Cd4P2Se (P-6m2)

This crystal was built from Mg4As2Se (P-6m2; itself a randomly generated crystal) by replacing Mg by Cd, then replacing As by P.

We optimised the atoms and lattice with plane-wave r2SCAN in VASP, keeping the symmetry. For comparison we relaxed it with PBEsol (VASP) and the machine-learned potential PET-OMAD-S.

Computing times, on virtual CPUs of a shared Intel Xeon server
Method | k-points | One run
r2SCAN (VASP) | 10×10×4 | 4.1 min on 1 CPU
PBEsol (VASP) | 10×10×4 | 90 s on 1 CPU
PET-OMAD-S | n/a | under 1 s on 1 CPU
One run is the wall time to compute the 7-atom cell from scratch, at fixed geometry with those k-points, plus any analysis of its bands, orbitals and charges, which differs between methods.

A machine-learned potential finds that this structure, once disturbed, distorts and gains at least 17 meV per atom. The formation energy's elemental references include orthorhombic P. The density of states is a broadened average over interpolated bands, and can be 20% or more from the value at the Fermi level itself.

Property | Method and value
Formation energy (eV/atom) | r2SCAN gives −0.218, PBEsol gives −0.080, PET-OMAD-S gives −0.086
Volume per atom (Å³) | r2SCAN gives 27.80, PBEsol gives 27.03, PET-OMAD-S gives 26.96
Bulk modulus (GPa) | PET-OMAD-S gives 46
Density of states at E_F (states/eV per atom) | r2SCAN gives 0.04, PBEsol gives 0.06

It has no band gap in r2SCAN.

At 0 K, PET-OMAD-S finds it unstable, with imaginary vibration at the zone centre (down to 67i cm⁻¹).

The crystal is hexagonal (P-6m2). Its primitive cell in fractional coordinates:
a, b, c = 4.468, 4.468, 11.256 Å; α, β, γ = 90°, 90°, 120°
Cd 0.6667 0.3333 0.2324
Cd 0.6667 0.3333 0.7676
Cd 0.3333 0.6667 0.5
Cd 0.3333 0.6667 0
P 0.3333 0.6667 0.2149
P 0.3333 0.6667 0.7851
Se 0.6667 0.3333 0.5